Relaxed point defects in Ba16Mn16O41 (C2/m)

Each is one defect in a periodic cell, named by the atoms that it adds and removes. Nearby atoms may have rearranged, and its site needn't be the most stable one. Unless it was free, the lattice is the bulk crystal's, which may come from another functional.

One O vacancy (Ba16Mn16O40, net moment 64 μB), relaxed in r2SCAN+U:
72
Lattice="-5.7419 -7.7772 -0.0207 0 15.5544 0 -0.0013 0 -11.3962" pbc="T T T"
O -1.319 1.944 -10.165
O -1.32 5.833 -10.165
O -1.32 9.722 -10.165
O -1.319 13.61 -10.165
Ba -4.258 -1.944 -9.924
Mn -1.55 0 -9.928
Ba -4.258 1.944 -9.924
Mn -1.551 3.888 -9.928
Ba -4.258 5.832 -9.924
Mn -1.552 7.777 -9.927
Ba -4.258 9.722 -9.924
Mn -1.551 11.666 -9.928
O -0.099 0 -8.69
O -0.099 3.889 -8.691
O -0.1 7.777 -8.69
O -0.099 11.666 -8.691
O -2.968 -3.888 -8.417
O -2.968 0 -8.417
O -2.968 3.888 -8.417
O -2.969 7.777 -8.417
Mn -4.425 -3.888 -7.191
Mn -4.424 0 -7.191
Ba -1.389 1.944 -7.191
Mn -4.425 3.888 -7.191
Ba -1.39 5.833 -7.191
Mn -4.424 7.777 -7.19
Ba -1.39 9.722 -7.191
Ba -1.389 13.61 -7.191
O -4.193 -1.944 -6.952
O -4.193 1.944 -6.952
O -4.193 5.832 -6.952
O -4.193 9.722 -6.952
O -0.001 0 -5.698
O -0.001 3.89 -5.698
O -0.001 7.777 -5.698
O -0.001 11.665 -5.698
O -1.55 -1.945 -4.465
O -1.55 1.945 -4.465
O -1.55 5.833 -4.464
O -1.55 9.721 -4.464
Ba -4.354 -5.833 -4.226
Ba -4.353 -1.944 -4.226
Mn -1.319 0 -4.227
Ba -4.353 1.944 -4.226
Mn -1.319 3.889 -4.226
Ba -4.354 5.833 -4.226
Mn -1.319 7.777 -4.226
Mn -1.319 11.665 -4.226
O -2.774 0 -3
O -2.775 3.889 -3
O -2.775 7.777 -2.999
O -2.775 11.665 -3
O -5.644 -3.889 -2.726
O -5.644 0 -2.726
O -5.644 3.889 -2.726
O -5.644 7.777 -2.727
Mn -4.192 -3.889 -1.489
Ba -1.485 -1.945 -1.493
Mn -4.191 0 -1.489
Ba -1.485 1.945 -1.493
Mn -4.192 3.889 -1.489
Ba -1.485 5.834 -1.493
Mn -4.193 7.777 -1.489
Ba -1.485 9.721 -1.493
O -4.425 -5.833 -1.252
O -4.423 -1.944 -1.252
O -4.423 1.944 -1.252
O -4.425 5.833 -1.252
O -2.871 -3.889 -0.01
O -2.871 0 -0.011
O -2.871 3.889 -0.01
O -2.871 7.777 -0.01
